Relaxed surfaces of Pd2B (Pnnm)

Miller indices refer to the conventional cell with roughly a = 4.7 Å, b = 5.1 Å, c = 3.1 Å. A slab's termination, or an adsorbate's site, needn't be the most stable one. Unless it was free, the lattice is the bulk crystal's, which may come from another functional.

A (110) slab (6 B and 12 Pd atoms), relaxed in r2SCAN:
18
Lattice="3.1454 0 0 0 6.9712 0 0 0 24.0113" pbc="T T F"
Pd 0 6.395 7.262
Pd 1.573 1.733 8.241
B 0 3.093 8.485
B 1.573 6.572 8.554
Pd 1.573 4.431 8.794
Pd 0 6.82 9.97
Pd 0 2.655 10.607
Pd 1.573 4.964 11.648
B 1.573 2.856 12.006
B 0 6.342 12.006
Pd 1.573 0.749 12.363
Pd 0 3.057 13.404
Pd 0 5.864 14.041
Pd 1.573 1.282 15.217
B 0 2.619 15.526
B 1.573 6.112 15.457
Pd 1.573 3.98 15.77
Pd 0 6.289 16.75

A (110) slab with H added as an adsorbate (12 B, 1 H and 24 Pd atoms), relaxed in r2SCAN with the first 20 atoms held:
37
Lattice="6.2908 0 0 0 6.9712 0 0 0 24.0113" pbc="T T F"
Pd 0 6.395 6.012
Pd 3.145 6.395 6.012
Pd 1.573 1.733 6.991
Pd 4.718 1.733 6.991
B 0 3.093 7.235
B 3.145 3.093 7.235
B 1.573 6.572 7.304
B 4.718 6.572 7.304
Pd 1.573 4.431 7.544
Pd 4.718 4.431 7.544
Pd 0 6.82 8.72
Pd 3.145 6.82 8.72
Pd 0 2.655 9.357
Pd 3.145 2.655 9.357
Pd 1.573 4.964 10.398
Pd 4.718 4.964 10.398
B 1.573 2.856 10.756
B 4.718 2.856 10.756
B 0 6.342 10.756
B 3.145 6.342 10.756
Pd 1.573 0.744 11.102
Pd 4.718 0.754 11.074
Pd 3.148 3.056 12.147
Pd 6.288 3.056 12.147
Pd 3.197 5.884 12.807
Pd 6.239 5.884 12.807
Pd 1.573 1.26 13.921
Pd 4.718 1.229 13.973
B 1.573 6.066 14.1
B 3.154 2.584 14.258
B 6.283 2.584 14.258
B 4.718 6.093 14.34
Pd 1.573 3.922 14.473
Pd 4.718 3.952 14.476
Pd 0.159 6.213 15.533
Pd 2.986 6.213 15.533
H 1.573 6.239 16.668

A (110) slab with H added as an adsorbate (12 B, 1 H and 24 Pd atoms), relaxed in r2SCAN with the first 20 atoms held:
37
Lattice="6.2908 0 0 0 6.9712 0 0 0 24.0113" pbc="T T F"
Pd 0 6.395 6.012
Pd 3.145 6.395 6.012
Pd 1.573 1.733 6.991
Pd 4.718 1.733 6.991
B 0 3.093 7.235
B 3.145 3.093 7.235
B 1.573 6.572 7.304
B 4.718 6.572 7.304
Pd 1.573 4.431 7.544
Pd 4.718 4.431 7.544
Pd 0 6.82 8.72
Pd 3.145 6.82 8.72
Pd 0 2.655 9.357
Pd 3.145 2.655 9.357
Pd 1.573 4.964 10.398
Pd 4.718 4.964 10.398
B 1.573 2.856 10.756
B 4.718 2.856 10.756
B 0 6.342 10.756
B 3.145 6.342 10.756
Pd 1.577 0.75 11.093
Pd 4.714 0.75 11.093
Pd 3.145 3.02 12.181
Pd 0 3.052 12.164
Pd 0 5.846 12.768
Pd 3.145 5.789 12.775
Pd 1.595 1.201 13.966
Pd 4.696 1.201 13.966
B 0 2.471 14.236
B 1.598 6.04 14.183
B 4.692 6.04 14.183
B 3.145 2.584 14.29
Pd 1.533 3.893 14.621
Pd 4.758 3.893 14.621
Pd 0 6.187 15.482
Pd 3.145 6.158 15.508
H 0 4.499 15.821

A (110) slab with H added as an adsorbate (12 B, 1 H and 24 Pd atoms), relaxed in r2SCAN with the first 20 atoms held:
37
Lattice="6.2908 0 0 0 6.9712 0 0 0 24.0113" pbc="T T F"
Pd 0 6.395 6.012
Pd 3.145 6.395 6.012
Pd 1.573 1.733 6.991
Pd 4.718 1.733 6.991
B 0 3.093 7.235
B 3.145 3.093 7.235
B 1.573 6.572 7.304
B 4.718 6.572 7.304
Pd 1.573 4.431 7.544
Pd 4.718 4.431 7.544
Pd 0 6.82 8.72
Pd 3.145 6.82 8.72
Pd 0 2.655 9.357
Pd 3.145 2.655 9.357
Pd 1.573 4.964 10.398
Pd 4.718 4.964 10.398
B 1.573 2.856 10.756
B 4.718 2.856 10.756
B 0 6.342 10.756
B 3.145 6.342 10.756
Pd 1.571 0.746 11.077
Pd 4.72 0.746 11.077
Pd 3.145 3.068 12.138
Pd 0 3.004 12.19
Pd 0 5.817 12.787
Pd 3.145 5.852 12.773
Pd 1.608 1.257 13.887
Pd 4.682 1.257 13.887
B 3.145 2.617 14.217
B 1.584 6.092 14.186
B 4.707 6.092 14.186
B 0 2.517 14.505
Pd 1.593 3.973 14.521
Pd 4.697 3.973 14.521
Pd 0 6.44 15.434
Pd 3.145 6.244 15.494
H 0 2.759 15.733

A (110) slab with S added as an adsorbate (12 B, 24 Pd and 1 S atoms), relaxed in r2SCAN with the first 20 atoms held:
37
Lattice="6.2908 0 0 0 6.9712 0 0 0 24.0113" pbc="T T F"
Pd 0 6.395 6.012
Pd 3.145 6.395 6.012
Pd 1.573 1.733 6.991
Pd 4.718 1.733 6.991
B 0 3.093 7.235
B 3.145 3.093 7.235
B 1.573 6.572 7.304
B 4.718 6.572 7.304
Pd 1.573 4.431 7.544
Pd 4.718 4.431 7.544
Pd 0 6.82 8.72
Pd 3.145 6.82 8.72
Pd 0 2.655 9.357
Pd 3.145 2.655 9.357
Pd 1.573 4.964 10.398
Pd 4.718 4.964 10.398
B 1.573 2.856 10.756
B 4.718 2.856 10.756
B 0 6.342 10.756
B 3.145 6.342 10.756
Pd 1.568 0.745 11.098
Pd 4.723 0.745 11.098
Pd 3.145 3.055 12.131
Pd 0 2.994 12.161
Pd 0 5.862 12.786
Pd 3.145 5.931 12.793
Pd 1.616 1.365 13.956
Pd 4.674 1.365 13.956
B 3.145 2.773 14.219
B 1.573 6.184 14.168
B 4.718 6.184 14.168
Pd 1.534 4.068 14.453
Pd 4.757 4.068 14.453
B 0 2.581 14.87
Pd 3.145 6.316 15.487
Pd 0 6.584 15.462
S 0 1.738 16.476

A (110) slab with S added as an adsorbate (12 B, 24 Pd and 1 S atoms), relaxed in r2SCAN with the first 20 atoms held:
37
Lattice="6.2908 0 0 0 6.9712 0 0 0 24.0113" pbc="T T F"
Pd 0 6.395 6.012
Pd 3.145 6.395 6.012
Pd 1.573 1.733 6.991
Pd 4.718 1.733 6.991
B 0 3.093 7.235
B 3.145 3.093 7.235
B 1.573 6.572 7.304
B 4.718 6.572 7.304
Pd 1.573 4.431 7.544
Pd 4.718 4.431 7.544
Pd 0 6.82 8.72
Pd 3.145 6.82 8.72
Pd 0 2.655 9.357
Pd 3.145 2.655 9.357
Pd 1.573 4.964 10.398
Pd 4.718 4.964 10.398
B 1.573 2.856 10.756
B 4.718 2.856 10.756
B 0 6.342 10.756
B 3.145 6.342 10.756
Pd 1.578 0.744 11.091
Pd 4.713 0.744 11.091
Pd 3.145 3.029 12.133
Pd 0 2.98 12.169
Pd 0 5.841 12.777
Pd 3.145 5.817 12.78
Pd 1.484 1.175 14.034
Pd 4.807 1.175 14.034
B 3.145 2.418 14.145
B 1.594 6.035 14.194
B 4.697 6.035 14.194
Pd 1.689 3.893 14.468
Pd 4.602 3.893 14.468
B 0 2.536 14.805
Pd 0 5.895 15.523
Pd 3.145 6.264 15.496
S 0 3.552 16.341

A (110) slab with S added as an adsorbate (12 B, 24 Pd and 1 S atoms), relaxed in r2SCAN with the first 20 atoms held:
37
Lattice="6.2908 0 0 0 6.9712 0 0 0 24.0113" pbc="T T F"
Pd 0 6.395 6.012
Pd 3.145 6.395 6.012
Pd 1.573 1.733 6.991
Pd 4.718 1.733 6.991
B 0 3.093 7.235
B 3.145 3.093 7.235
B 1.573 6.572 7.304
B 4.718 6.572 7.304
Pd 1.573 4.431 7.544
Pd 4.718 4.431 7.544
Pd 0 6.82 8.72
Pd 3.145 6.82 8.72
Pd 0 2.655 9.357
Pd 3.145 2.655 9.357
Pd 1.573 4.964 10.398
Pd 4.718 4.964 10.398
B 1.573 2.856 10.756
B 4.718 2.856 10.756
B 0 6.342 10.756
B 3.145 6.342 10.756
Pd 1.578 0.748 11.123
Pd 4.712 0.748 11.123
Pd 0 3.08 12.126
Pd 3.145 3.12 12.127
Pd 3.145 5.823 12.798
Pd 0 5.877 12.788
Pd 1.611 1.484 13.932
Pd 4.68 1.484 13.932
B 3.145 2.893 14.237
B 1.602 6.292 14.164
B 4.689 6.292 14.164
Pd 1.579 4.215 14.619
Pd 4.712 4.215 14.619
B 0 1.995 15.2
Pd 0 6.772 15.404
Pd 3.145 6.583 15.472
S 0 3.376 16.304

A (110) slab (12 B and 24 Pd atoms), relaxed in r2SCAN with the first 20 atoms held:
36
Lattice="6.2908 0 0 0 6.9712 0 0 0 24.0113" pbc="T T F"
Pd 0 6.395 6.012
Pd 3.145 6.395 6.012
Pd 1.573 1.733 6.991
Pd 4.718 1.733 6.991
B 0 3.093 7.235
B 3.145 3.093 7.235
B 1.573 6.572 7.304
B 4.718 6.572 7.304
Pd 1.573 4.431 7.544
Pd 4.718 4.431 7.544
Pd 0 6.82 8.72
Pd 3.145 6.82 8.72
Pd 0 2.655 9.357
Pd 3.145 2.655 9.357
Pd 1.573 4.964 10.398
Pd 4.718 4.964 10.398
B 1.573 2.856 10.756
B 4.718 2.856 10.756
B 0 6.342 10.756
B 3.145 6.342 10.756
Pd 1.573 0.75 11.103
Pd 4.718 0.75 11.103
Pd 0 3.065 12.152
Pd 3.145 3.06 12.152
Pd 0 5.861 12.788
Pd 3.145 5.861 12.788
Pd 1.571 1.278 13.956
Pd 4.72 1.278 13.956
B 1.573 6.11 14.198
B 4.718 6.11 14.198
B 0 2.62 14.264
B 3.145 2.614 14.263
Pd 1.575 3.978 14.515
Pd 4.716 3.978 14.515
Pd 0 6.279 15.495
Pd 3.145 6.295 15.493
